Relaxed structures from a DFT study of these cases:
- a 2-atom Ir cluster on β-Si3N4(10-10) with 4.5 NH2 and 4.5 NH per nm²
- a single Ir adatom on β-Si3N4(10-10) with 4.5 NH2 and 4.5 NH per nm²
- a 3-atom Ir cluster on β-Si3N4(10-10) with 4.5 NH2 and 4.5 NH per nm²
- a 4-atom Ir cluster on β-Si3N4(10-10) with 4.5 NH2 and 4.5 NH per nm²
- a 5-atom Ir cluster on β-Si3N4(10-10) with 4.5 NH2 and 4.5 NH per nm²
- a 6-atom Ir cluster on β-Si3N4(10-10) with 4.5 NH2 and 4.5 NH per nm²

They can include metastable forms and reference structures, such as a clean host or a free molecule. Learned potentials proposed many of the starting structures, and made any amorphous part.

A slab (H30Ir2N54Si36, net moment 2 μB), relaxed in PBEsol with the first 48 atoms held:
122
Lattice="11.5584 0 0 -1.5723 11.451 0 0 0 27.6" pbc="T T F"
H 10.956 0.417 2
H 8.768 2.326 2
H 6.58 4.234 2
H 4.391 6.142 2
H 2.203 8.051 2
H 0.014 9.96 2
H 4.838 0.961 3.159
H 2.649 2.87 3.159
H 0.461 4.778 3.159
H 9.831 6.686 3.159
H 7.642 8.595 3.159
H 5.454 10.504 3.159
Si 10.872 0.317 3.477
Si 8.683 2.225 3.477
Si 6.495 4.134 3.477
Si 4.306 6.042 3.477
Si 2.118 7.951 3.477
Si -0.071 9.859 3.477
N 5.232 0.477 3.956
N 9.247 0.663 3.975
N 3.044 2.386 3.956
N 7.058 2.571 3.975
N 0.855 4.294 3.956
N 4.87 4.48 3.975
N 10.225 6.203 3.956
N 2.681 6.388 3.975
N 8.037 8.111 3.956
N 0.493 8.297 3.975
N 5.848 10.02 3.956
N 9.863 10.205 3.975
N 0.355 1.511 4.179
N 9.725 3.42 4.179
N 7.536 5.328 4.179
N 5.348 7.237 4.179
N 3.159 9.145 4.179
N 0.971 11.054 4.179
Si 1.998 1.186 4.629
Si -0.19 3.095 4.629
Si 9.18 5.004 4.629
Si 6.991 6.912 4.629
Si 4.803 8.82 4.629
Si 2.614 10.729 4.629
Si 6.138 1.516 4.997
Si 3.95 3.425 4.997
Si 1.761 5.333 4.997
Si -0.427 7.242 4.997
Si 8.943 9.15 4.997
Si 6.754 11.059 4.997
N 7.253 0.599 5.934
N 7.869 10.134 5.933
N 5.069 2.504 5.958
N 2.878 4.413 5.96
N 0.687 6.326 5.96
N 10.058 8.234 5.955
N 2.097 1.274 6.366
N -0.091 3.169 6.364
N 9.292 5.084 6.365
N 7.126 7.024 6.365
N 4.955 8.959 6.369
N 2.739 10.842 6.366
Si 3.224 0.359 7.324
Si 1.035 2.264 7.331
Si 10.412 4.163 7.332
Si 8.227 6.074 7.323
Si 6.02 7.978 7.316
Si 3.835 9.879 7.316
Si 7.414 0.788 7.641
Si 8.023 10.303 7.64
Si 5.21 2.656 7.69
Si 3.005 4.559 7.698
Si 0.816 6.467 7.699
Si 10.191 8.374 7.685
N 9.04 0.421 8.037
N 9.631 9.959 8.143
N 6.858 2.331 8.15
N 4.638 4.207 8.195
N 2.444 6.126 8.187
N 0.246 8.042 8.193
N 4.22 1.373 8.327
N 1.979 3.317 8.305
N -0.26 5.268 8.307
N 5.128 6.924 8.326
N 9.077 7.207 8.332
N 2.92 8.85 8.332
N 9.546 3.138 8.442
N 7.34 5.051 8.394
N 6.968 9.069 8.366
N 0.761 10.793 8.407
N 4.774 10.995 8.356
N 0.155 1.257 8.456
H 5.608 0.117 8.832
H 7.639 8.424 8.843
Si 10.056 1.544 8.885
Si 7.917 3.506 8.946
Si 5.713 5.388 8.897
Si 3.53 7.308 8.904
Si 1.33 9.212 8.911
Si -0.866 11.114 8.901
H 9.374 6.8 9.222
H 3.829 1.558 9.253
H 1.815 3.283 9.31
H -0.21 5.045 9.3
Ir 5.679 9.877 9.871
N 9.724 1.109 10.507
N 5.676 5.225 10.609
N 3.492 7.031 10.597
N 1.382 8.986 10.607
N -0.927 10.775 10.593
H 8.995 0.398 10.686
N 7.881 3.475 10.65
H 4.772 5.594 10.959
H 2.533 7.125 10.95
H 9.688 10.856 10.982
H 8.257 2.616 11.058
H 6.975 3.748 11.053
H 6.415 5.768 11.068
H 4.061 7.758 11.125
H 0.535 9.287 11.098
H 2.245 9.307 11.076
H -0.282 11.315 11.174
H 10.147 1.503 11.343
Ir 5.016 9.665 11.98

A slab (H30Ir2N54Si36, net moment 2 μB), relaxed in rev-vdW-DF2 with the first 48 atoms held:
122
Lattice="11.5584 0 0 -1.5723 11.451 0 0 0 27.6" pbc="T T F"
H 10.956 0.417 2
H 8.768 2.326 2
H 6.58 4.234 2
H 4.391 6.142 2
H 2.203 8.051 2
H 0.014 9.96 2
H 4.838 0.961 3.159
H 2.649 2.87 3.159
H 0.461 4.778 3.159
H 9.831 6.686 3.159
H 7.642 8.595 3.159
H 5.454 10.504 3.159
Si 10.872 0.317 3.477
Si 8.683 2.225 3.477
Si 6.495 4.134 3.477
Si 4.306 6.042 3.477
Si 2.118 7.951 3.477
Si -0.071 9.859 3.477
N 5.232 0.477 3.956
N 9.247 0.663 3.975
N 3.044 2.386 3.956
N 7.058 2.571 3.975
N 0.855 4.294 3.956
N 4.87 4.48 3.975
N 10.225 6.203 3.956
N 2.681 6.388 3.975
N 8.037 8.111 3.956
N 0.493 8.297 3.975
N 5.848 10.02 3.956
N 9.863 10.205 3.975
N 0.355 1.511 4.179
N 9.725 3.42 4.179
N 7.536 5.328 4.179
N 5.348 7.237 4.179
N 3.159 9.145 4.179
N 0.971 11.054 4.179
Si 1.998 1.186 4.629
Si -0.19 3.095 4.629
Si 9.18 5.004 4.629
Si 6.991 6.912 4.629
Si 4.803 8.82 4.629
Si 2.614 10.729 4.629
Si 6.138 1.516 4.997
Si 3.95 3.425 4.997
Si 1.761 5.333 4.997
Si -0.427 7.242 4.997
Si 8.943 9.15 4.997
Si 6.754 11.059 4.997
N 7.251 0.596 5.94
N 7.866 10.131 5.938
N 5.068 2.503 5.962
N 2.877 4.411 5.962
N 0.686 6.324 5.963
N 10.056 8.232 5.96
N 2.096 1.274 6.369
N -0.094 3.168 6.367
N 9.287 5.079 6.368
N 7.122 7.019 6.37
N 4.95 8.954 6.374
N 2.735 10.841 6.371
Si 3.222 0.361 7.334
Si 1.035 2.264 7.338
Si 10.409 4.161 7.339
Si 8.226 6.071 7.332
Si 6.021 7.976 7.323
Si 3.833 9.881 7.322
Si 8.025 10.307 7.648
Si 7.415 0.789 7.651
Si 5.211 2.659 7.698
Si 3.007 4.56 7.703
Si 0.816 6.469 7.705
Si 10.192 8.375 7.694
N 9.045 0.429 8.044
N 6.859 2.334 8.162
N 4.642 4.216 8.195
N 2.448 6.131 8.188
N 0.252 8.047 8.199
N 9.634 9.962 8.15
N 4.21 1.385 8.331
N 1.979 3.32 8.312
N -0.252 5.262 8.311
N 9.09 7.197 8.333
N 7.341 5.055 8.417
N 5.134 6.937 8.357
N 2.928 8.857 8.358
N 6.954 9.083 8.374
N 0.763 10.796 8.426
N 4.779 10.99 8.366
N 0.16 1.26 8.469
N 9.547 3.142 8.459
H 5.63 0.09 8.871
Si 10.062 1.548 8.901
Si 5.714 5.391 8.916
Si 3.527 7.307 8.919
H 7.584 8.464 8.913
Si 1.332 9.215 8.929
Si -0.865 11.116 8.92
Si 7.918 3.507 8.967
H 3.832 1.56 9.264
H 1.782 3.319 9.312
H -0.26 5.088 9.315
H 9.338 6.828 9.253
Ir 5.69 9.919 9.956
N 9.754 1.114 10.529
N 5.675 5.198 10.627
N 3.475 7.015 10.614
N 1.369 8.976 10.628
N -0.937 10.765 10.612
H 9.012 0.43 10.74
N 7.897 3.463 10.678
H 4.775 5.521 11.006
H 2.519 7.082 10.974
H 9.682 10.824 11.007
H 8.321 2.632 11.087
H 6.994 3.683 11.103
H 6.415 5.714 11.112
H 0.514 9.233 11.121
H 2.208 9.312 11.119
H 4.043 7.702 11.159
H -0.289 11.283 11.208
H 10.211 1.501 11.349
Ir 5.044 9.811 12.088

A slab (H30Ir3N54Si36, net moment 1 μB), relaxed in r2SCAN+rVV10 with the first 48 atoms held:
123
Lattice="11.5584 0 0 -1.5723 11.451 0 0 0 27.6" pbc="T T F"
H 10.956 0.417 2
H 8.768 2.326 2
H 6.58 4.234 2
H 4.391 6.142 2
H 2.203 8.051 2
H 0.014 9.96 2
H 4.838 0.961 3.159
H 2.649 2.87 3.159
H 0.461 4.778 3.159
H 9.831 6.686 3.159
H 7.642 8.595 3.159
H 5.454 10.504 3.159
Si 10.872 0.317 3.477
Si 8.683 2.225 3.477
Si 6.495 4.134 3.477
Si 4.306 6.042 3.477
Si 2.118 7.951 3.477
Si -0.071 9.859 3.477
N 5.232 0.477 3.956
N 9.247 0.663 3.975
N 3.044 2.386 3.956
N 7.058 2.571 3.975
N 0.855 4.294 3.956
N 4.87 4.48 3.975
N 10.225 6.203 3.956
N 2.681 6.388 3.975
N 8.037 8.111 3.956
N 0.493 8.297 3.975
N 5.848 10.02 3.956
N 9.863 10.205 3.975
N 0.355 1.511 4.179
N 9.725 3.42 4.179
N 7.536 5.328 4.179
N 5.348 7.237 4.179
N 3.159 9.145 4.179
N 0.971 11.054 4.179
Si 1.998 1.186 4.629
Si -0.19 3.095 4.629
Si 9.18 5.004 4.629
Si 6.991 6.912 4.629
Si 4.803 8.82 4.629
Si 2.614 10.729 4.629
Si 6.138 1.516 4.997
Si 3.95 3.425 4.997
Si 1.761 5.333 4.997
Si -0.427 7.242 4.997
Si 8.943 9.15 4.997
Si 6.754 11.059 4.997
N 7.251 0.594 5.942
N 5.052 2.477 5.916
N 2.861 4.401 5.921
N 0.683 6.319 5.94
N 7.875 10.148 5.949
N 10.063 8.235 5.951
N 2.14 1.312 6.374
N -0.069 3.208 6.369
N 9.269 5.09 6.365
N 7.096 6.996 6.356
N 4.919 8.918 6.358
N 2.744 10.837 6.374
Si 3.239 0.369 7.318
Si 1.048 2.273 7.311
Si 10.397 4.18 7.316
Si 8.192 6.066 7.335
Si 6.046 7.997 7.311
Si 3.864 9.901 7.321
Si 5.242 2.733 7.608
Si 3.089 4.599 7.622
Si 7.39 0.752 7.662
Si 0.815 6.47 7.656
Si 10.18 8.373 7.679
Si 8.008 10.296 7.676
N 4.756 4.333 7.89
N 9.017 0.421 8.149
N 6.84 2.33 8.095
N 2.461 6.143 8.08
N 0.265 8.037 8.155
N 9.641 9.956 8.167
N 4.149 1.508 8.348
N 2.001 3.369 8.335
N -0.184 5.218 8.301
N 9.149 7.145 8.284
N 6.95 9.094 8.278
N 4.725 11.026 8.307
N 0.154 1.243 8.363
N 9.518 3.164 8.403
N 5.164 7.009 8.403
N 2.983 8.867 8.413
N 0.79 10.776 8.376
N 7.33 5.064 8.451
Si 3.537 7.269 8.807
H 4.769 0.917 8.912
Si 10.087 1.586 8.871
Si 7.873 3.487 8.872
H 1.304 3.912 8.852
Si 1.343 9.196 8.87
Si -0.84 11.125 8.872
Si 5.695 5.444 9.054
H -0.588 5.417 9.207
H 4.981 10.672 9.219
H 8.963 7.126 9.277
H 7.038 8.841 9.252
Ir 3.235 2.624 9.991
N 7.737 3.138 10.545
N 3.455 6.816 10.531
N 10.069 1.323 10.572
N 1.327 8.904 10.569
N -0.844 10.88 10.574
Ir 4.442 4.881 10.848
N 6.164 6.118 10.833
H 6.768 2.998 10.883
H 2.49 6.792 10.855
H 1.428 -0.001 11.044
H 9.181 1.597 10.984
H 0.425 9.124 10.983
H 9.811 11.084 10.99
H 10.822 1.785 11.07
H 6.047 7.097 11.08
H 3.924 7.474 11.15
H 2.023 9.439 11.077
H 8.254 3.709 11.202
H 6.926 5.733 11.376
Ir 4.66 2.643 11.805

A slab (H30Ir3N54Si36, net moment 3 μB), relaxed in r2SCAN+rVV10 with the first 48 atoms held:
123
Lattice="11.5584 0 0 -1.5723 11.451 0 0 0 27.6" pbc="T T F"
H 10.956 0.417 2
H 8.768 2.326 2
H 6.58 4.234 2
H 4.391 6.142 2
H 2.203 8.051 2
H 0.014 9.96 2
H 4.838 0.961 3.159
H 2.649 2.87 3.159
H 0.461 4.778 3.159
H 9.831 6.686 3.159
H 7.642 8.595 3.159
H 5.454 10.504 3.159
Si 10.872 0.317 3.477
Si 8.683 2.225 3.477
Si 6.495 4.134 3.477
Si 4.306 6.042 3.477
Si 2.118 7.951 3.477
Si -0.071 9.859 3.477
N 5.232 0.477 3.956
N 9.247 0.663 3.975
N 3.044 2.386 3.956
N 7.058 2.571 3.975
N 0.855 4.294 3.956
N 4.87 4.48 3.975
N 10.225 6.203 3.956
N 2.681 6.388 3.975
N 8.037 8.111 3.956
N 0.493 8.297 3.975
N 5.848 10.02 3.956
N 9.863 10.205 3.975
N 0.355 1.511 4.179
N 9.725 3.42 4.179
N 7.536 5.328 4.179
N 5.348 7.237 4.179
N 3.159 9.145 4.179
N 0.971 11.054 4.179
Si 1.998 1.186 4.629
Si -0.19 3.095 4.629
Si 9.18 5.004 4.629
Si 6.991 6.912 4.629
Si 4.803 8.82 4.629
Si 2.614 10.729 4.629
Si 6.138 1.516 4.997
Si 3.95 3.425 4.997
Si 1.761 5.333 4.997
Si -0.427 7.242 4.997
Si 8.943 9.15 4.997
Si 6.754 11.059 4.997
N 7.254 0.599 5.947
N 5.066 2.499 5.949
N 2.878 4.405 5.944
N 0.678 6.319 5.943
N 10.055 8.236 5.939
N 7.874 10.15 5.939
N 2.098 1.274 6.364
N -0.095 3.17 6.36
N 9.296 5.091 6.364
N 7.142 7.023 6.351
N 4.93 8.934 6.354
N 2.722 10.82 6.366
Si 3.234 0.369 7.315
Si 1.053 2.288 7.322
Si 10.428 4.186 7.32
Si 8.237 6.091 7.306
Si 6.056 8.013 7.287
Si 3.848 9.899 7.32
Si 7.384 0.726 7.671
Si 5.197 2.63 7.673
Si 3.003 4.579 7.676
Si 0.851 6.461 7.672
Si 10.178 8.363 7.654
Si 7.988 10.276 7.659
N 9.027 0.399 8.144
N 6.844 2.303 8.145
N 2.504 6.188 8.067
N 0.25 8.047 8.12
N 9.625 9.94 8.131
N 4.648 4.198 8.155
N 4.16 1.422 8.284
N 1.961 3.364 8.285
N -0.226 5.271 8.298
N 5.16 6.944 8.274
N 9.138 7.16 8.328
N 6.984 9.045 8.319
N 4.797 10.949 8.285
N 0.147 1.258 8.412
N 9.52 3.171 8.41
N 7.327 5.07 8.383
N 2.935 8.873 8.387
N 0.757 10.798 8.412
Si 5.677 5.412 8.771
Si 1.319 9.202 8.792
Si -0.891 11.122 8.828
Si 10.054 1.592 8.852
Si 7.866 3.499 8.856
Si 3.592 7.334 8.967
H 7.528 8.467 8.955
H 9.612 6.641 9.061
H -0.003 4.971 9.247
H 4.985 10.609 9.217
H 3.986 1.411 9.277
H 1.749 3.445 9.281
N -1.025 10.815 10.546
N 9.772 1.469 10.557
N 7.567 3.452 10.564
N 5.421 5.416 10.563
N 4.476 8.101 10.572
H 5.491 8.122 10.568
N 1.176 8.987 10.577
H 9.661 10.402 10.841
H 5.584 4.48 10.932
H 0.32 9.498 10.86
H 9.746 0.549 10.968
H 7.853 2.564 10.963
H 6.123 5.999 11.019
Ir 3.509 6.285 10.999
H 8.07 4.171 11.075
H 1.94 9.444 11.07
H 0.777 0.128 11.168
H 10.292 2.097 11.157
Ir 1.172 6.928 11.192
H 4.135 8.846 11.165
Ir 1.627 4.706 11.651

A slab (H30Ir3N54Si36, net moment 3 μB), relaxed in r2SCAN+rVV10 with the first 48 atoms held:
123
Lattice="11.5584 0 0 -1.5723 11.451 0 0 0 27.6" pbc="T T F"
H 10.956 0.417 2
H 8.768 2.326 2
H 6.58 4.234 2
H 4.391 6.142 2
H 2.203 8.051 2
H 0.014 9.96 2
H 4.838 0.961 3.159
H 2.649 2.87 3.159
H 0.461 4.778 3.159
H 9.831 6.686 3.159
H 7.642 8.595 3.159
H 5.454 10.504 3.159
Si 10.872 0.317 3.477
Si 8.683 2.225 3.477
Si 6.495 4.134 3.477
Si 4.306 6.042 3.477
Si 2.118 7.951 3.477
Si -0.071 9.859 3.477
N 5.232 0.477 3.956
N 9.247 0.663 3.975
N 3.044 2.386 3.956
N 7.058 2.571 3.975
N 0.855 4.294 3.956
N 4.87 4.48 3.975
N 10.225 6.203 3.956
N 2.681 6.388 3.975
N 8.037 8.111 3.956
N 0.493 8.297 3.975
N 5.848 10.02 3.956
N 9.863 10.205 3.975
N 0.355 1.511 4.179
N 9.725 3.42 4.179
N 7.536 5.328 4.179
N 5.348 7.237 4.179
N 3.159 9.145 4.179
N 0.971 11.054 4.179
Si 1.998 1.186 4.629
Si -0.19 3.095 4.629
Si 9.18 5.004 4.629
Si 6.991 6.912 4.629
Si 4.803 8.82 4.629
Si 2.614 10.729 4.629
Si 6.138 1.516 4.997
Si 3.95 3.425 4.997
Si 1.761 5.333 4.997
Si -0.427 7.242 4.997
Si 8.943 9.15 4.997
Si 6.754 11.059 4.997
N 7.25 0.589 5.939
N 5.063 2.493 5.941
N 2.868 4.413 5.945
N 0.683 6.326 5.949
N 10.061 8.239 5.945
N 7.873 10.147 5.939
N 4.94 8.95 6.348
N 2.098 1.26 6.36
N -0.078 3.174 6.366
N 9.294 5.084 6.369
N 7.132 7.014 6.356
N 2.726 10.822 6.361
Si 3.247 0.374 7.32
Si 1.065 2.274 7.321
Si 10.422 4.172 7.316
Si 8.222 6.079 7.322
Si 6.05 8.015 7.287
Si 3.858 9.914 7.305
Si 7.382 0.724 7.653
Si 5.196 2.67 7.672
Si 3.038 4.546 7.676
Si 0.803 6.453 7.675
Si 10.184 8.367 7.667
Si 7.993 10.263 7.661
N 9.019 0.391 8.126
N 6.852 2.297 8.114
N 4.7 4.269 8.067
N 9.628 9.945 8.146
N 2.43 6.118 8.162
N 0.257 8.038 8.151
N 4.158 1.451 8.279
N 1.966 3.353 8.299
N -0.246 5.251 8.322
N 5.104 6.975 8.26
N 9.144 7.154 8.314
N 6.985 9.037 8.32
N 4.791 10.962 8.278
N 0.16 1.245 8.411
N 9.528 3.143 8.41
N 7.329 5.043 8.394
N 2.965 8.877 8.384
N 0.779 10.79 8.406
Si 10.07 1.557 8.825
Si 7.869 3.486 8.793
Si 3.52 7.288 8.768
Si -0.861 11.107 8.85
Si 1.33 9.202 8.854
Si 5.707 5.486 8.965
H 7.509 8.46 8.973
H 0.158 4.782 9.123
H 9.566 6.666 9.095
H 4.002 1.467 9.283
H 2.199 3.059 9.251
H 4.822 10.768 9.267
N 9.797 1.367 10.544
N 7.688 3.313 10.579
N 6.343 6.486 10.561
N 3.56 7.031 10.559
H 6.189 7.489 10.596
N 1.329 8.892 10.56
N -0.932 10.802 10.553
H 9.476 0.452 10.826
H 8.314 2.538 10.864
H 2.61 7.058 10.926
Ir 4.69 5.262 11
H 4.037 7.806 11.02
H 0.412 9.055 10.963
H 9.721 10.669 10.972
H 8.034 4.135 11.068
H 7.145 6.26 11.134
H 1.98 9.478 11.073
H -0.36 11.387 11.149
H 10.533 1.668 11.168
Ir 5.647 3.035 11.185
Ir 3.386 3.19 11.66

A slab (H30Ir3N54Si36, net moment 3 μB), relaxed in r2SCAN+rVV10 with the first 48 atoms held:
123
Lattice="11.5584 0 0 -1.5723 11.451 0 0 0 27.6" pbc="T T F"
H 10.956 0.417 2
H 8.768 2.326 2
H 6.58 4.234 2
H 4.391 6.142 2
H 2.203 8.051 2
H 0.014 9.96 2
H 4.838 0.961 3.159
H 2.649 2.87 3.159
H 0.461 4.778 3.159
H 9.831 6.686 3.159
H 7.642 8.595 3.159
H 5.454 10.504 3.159
Si 10.872 0.317 3.477
Si 8.683 2.225 3.477
Si 6.495 4.134 3.477
Si 4.306 6.042 3.477
Si 2.118 7.951 3.477
Si -0.071 9.859 3.477
N 5.232 0.477 3.956
N 9.247 0.663 3.975
N 3.044 2.386 3.956
N 7.058 2.571 3.975
N 0.855 4.294 3.956
N 4.87 4.48 3.975
N 10.225 6.203 3.956
N 2.681 6.388 3.975
N 8.037 8.111 3.956
N 0.493 8.297 3.975
N 5.848 10.02 3.956
N 9.863 10.205 3.975
N 0.355 1.511 4.179
N 9.725 3.42 4.179
N 7.536 5.328 4.179
N 5.348 7.237 4.179
N 3.159 9.145 4.179
N 0.971 11.054 4.179
Si 1.998 1.186 4.629
Si -0.19 3.095 4.629
Si 9.18 5.004 4.629
Si 6.991 6.912 4.629
Si 4.803 8.82 4.629
Si 2.614 10.729 4.629
Si 6.138 1.516 4.997
Si 3.95 3.425 4.997
Si 1.761 5.333 4.997
Si -0.427 7.242 4.997
Si 8.943 9.15 4.997
Si 6.754 11.059 4.997
N 7.251 0.588 5.946
N 0.681 6.32 5.947
N 5.069 2.517 5.956
N 2.889 4.419 5.955
N 10.06 8.243 5.964
N 7.878 10.144 5.962
N 2.098 1.269 6.339
N -0.094 3.192 6.343
N 2.729 10.808 6.342
N 9.292 5.098 6.357
N 7.104 7.002 6.359
N 4.921 8.918 6.357
Si 3.229 0.346 7.274
Si 1.029 2.265 7.275
Si 10.408 4.176 7.309
Si 8.23 6.088 7.308
Si 6.04 8.002 7.308
Si 3.848 9.9 7.309
Si 7.37 0.714 7.673
Si 5.171 2.581 7.691
Si 2.952 4.517 7.691
Si 0.799 6.442 7.675
Si 10.182 8.367 7.703
Si 8.001 10.275 7.699
N 6.817 2.29 8.13
N 2.438 6.106 8.133
N 9.002 0.397 8.166
N 0.259 8.01 8.176
N 9.637 9.945 8.244
N 0.109 1.234 8.301
N 4.137 1.376 8.266
N 1.901 3.325 8.271
N 4.588 4.152 8.282
N -0.248 5.241 8.306
N 9.136 7.147 8.303
N 6.965 9.051 8.286
N 0.751 10.751 8.299
N 4.762 10.959 8.285
N 9.504 3.152 8.383
N 7.314 5.036 8.363
N 5.117 6.955 8.363
N 2.947 8.868 8.38
Si 10.066 1.574 8.837
Si 7.867 3.45 8.841
Si 5.701 5.408 8.813
Si 3.467 7.29 8.842
Si 1.305 9.215 8.838
Si -0.831 11.176 8.816
H 0.065 4.825 9.174
H 9.402 6.764 9.2
H 3.882 1.426 9.267
H 2.041 3.041 9.258
H 7.026 8.827 9.268
H 4.482 11.038 9.252
N 7.709 3.181 10.529
Ir 4.123 3.603 10.55
N 3.225 7.093 10.53
N 10.082 1.348 10.553
N 5.545 5.221 10.568
N 1.095 9.2 10.556
N -0.626 11.403 10.568
H 6.811 2.884 10.902
H 3.065 6.156 10.896
H 0.041 0.191 10.981
H 9.162 1.417 10.969
H 10.707 1.986 11.041
H 6.403 4.928 11.023
H 5.152 6.031 11.034
H 1.305 8.3 10.97
H 1.645 9.911 11.035
H -0.259 10.538 10.977
Ir 2.337 1.547 11.125
H 8.319 3.585 11.223
H 3.579 7.735 11.222
Ir 3.481 2.839 12.643

A slab (H30Ir3N54Si36, net moment 1 μB), relaxed in r2SCAN+rVV10 with the first 48 atoms held:
123
Lattice="11.5584 0 0 -1.5723 11.451 0 0 0 27.6" pbc="T T F"
H 10.956 0.417 2
H 8.768 2.326 2
H 6.58 4.234 2
H 4.391 6.142 2
H 2.203 8.051 2
H 0.014 9.96 2
H 4.838 0.961 3.159
H 2.649 2.87 3.159
H 0.461 4.778 3.159
H 9.831 6.686 3.159
H 7.642 8.595 3.159
H 5.454 10.504 3.159
Si 10.872 0.317 3.477
Si 8.683 2.225 3.477
Si 6.495 4.134 3.477
Si 4.306 6.042 3.477
Si 2.118 7.951 3.477
Si -0.071 9.859 3.477
N 5.232 0.477 3.956
N 9.247 0.663 3.975
N 3.044 2.386 3.956
N 7.058 2.571 3.975
N 0.855 4.294 3.956
N 4.87 4.48 3.975
N 10.225 6.203 3.956
N 2.681 6.388 3.975
N 8.037 8.111 3.956
N 0.493 8.297 3.975
N 5.848 10.02 3.956
N 9.863 10.205 3.975
N 0.355 1.511 4.179
N 9.725 3.42 4.179
N 7.536 5.328 4.179
N 5.348 7.237 4.179
N 3.159 9.145 4.179
N 0.971 11.054 4.179
Si 1.998 1.186 4.629
Si -0.19 3.095 4.629
Si 9.18 5.004 4.629
Si 6.991 6.912 4.629
Si 4.803 8.82 4.629
Si 2.614 10.729 4.629
Si 6.138 1.516 4.997
Si 3.95 3.425 4.997
Si 1.761 5.333 4.997
Si -0.427 7.242 4.997
Si 8.943 9.15 4.997
Si 6.754 11.059 4.997
N 7.253 0.587 5.936
N 5.063 2.49 5.939
N 2.866 4.407 5.944
N 0.679 6.326 5.94
N 10.059 8.241 5.946
N 7.87 10.142 5.938
N 2.102 1.27 6.359
N -0.076 3.183 6.365
N 9.315 5.101 6.363
N 7.119 7.015 6.362
N 4.931 8.934 6.363
N 2.723 10.82 6.363
Si 3.252 0.388 7.321
Si 1.071 2.289 7.323
Si 10.447 4.198 7.321
Si 8.262 6.117 7.305
Si 6.063 8.029 7.313
Si 3.865 9.927 7.319
Si 7.397 0.742 7.648
Si 5.207 2.653 7.665
Si 3.023 4.566 7.677
Si 0.827 6.485 7.656
Si 10.204 8.395 7.668
Si 8.019 10.293 7.653
N 4.703 4.27 8.031
N 9.043 0.423 8.104
N 6.875 2.328 8.095
N 2.473 6.174 8.077
N 0.283 8.069 8.139
N 9.651 9.976 8.138
N 4.168 1.458 8.286
N 1.978 3.366 8.293
N -0.211 5.28 8.309
N 9.17 7.181 8.307
N 6.997 9.081 8.288
N 4.79 10.998 8.278
N 0.168 1.273 8.423
N 9.547 3.181 8.43
N 7.368 5.086 8.38
N 5.169 7.007 8.401
N 2.988 8.903 8.427
N 0.788 10.816 8.415
Si 10.078 1.585 8.836
Si 7.887 3.509 8.799
Si 5.715 5.417 8.801
Si 3.523 7.301 8.822
Si 1.343 9.232 8.865
Si -0.848 11.138 8.859
H 9.548 6.717 9.123
H 0.124 4.876 9.176
H 7.272 8.688 9.176
H 3.965 1.513 9.289
H 2.124 3.149 9.279
H 4.563 11.035 9.261
N 9.762 1.383 10.538
N 5.647 5.305 10.533
N 7.637 3.349 10.578
N 3.361 7.004 10.58
N 1.299 8.949 10.576
N -0.93 10.841 10.562
H 9.46 0.464 10.827
H 8.118 2.489 10.871
H 2.429 7.324 10.87
H 0.375 9.127 10.957
H 9.715 10.755 10.979
Ir 5.56 3.409 11.132
H 8.112 4.097 11.081
Ir 3.654 4.952 11.065
H 6.175 5.949 11.119
H 4.013 7.546 11.142
H 1.943 9.546 11.088
H -0.353 11.443 11.139
H 10.436 1.745 11.2
H 2.096 4.899 11.499
Ir 3.55 2.511 11.745
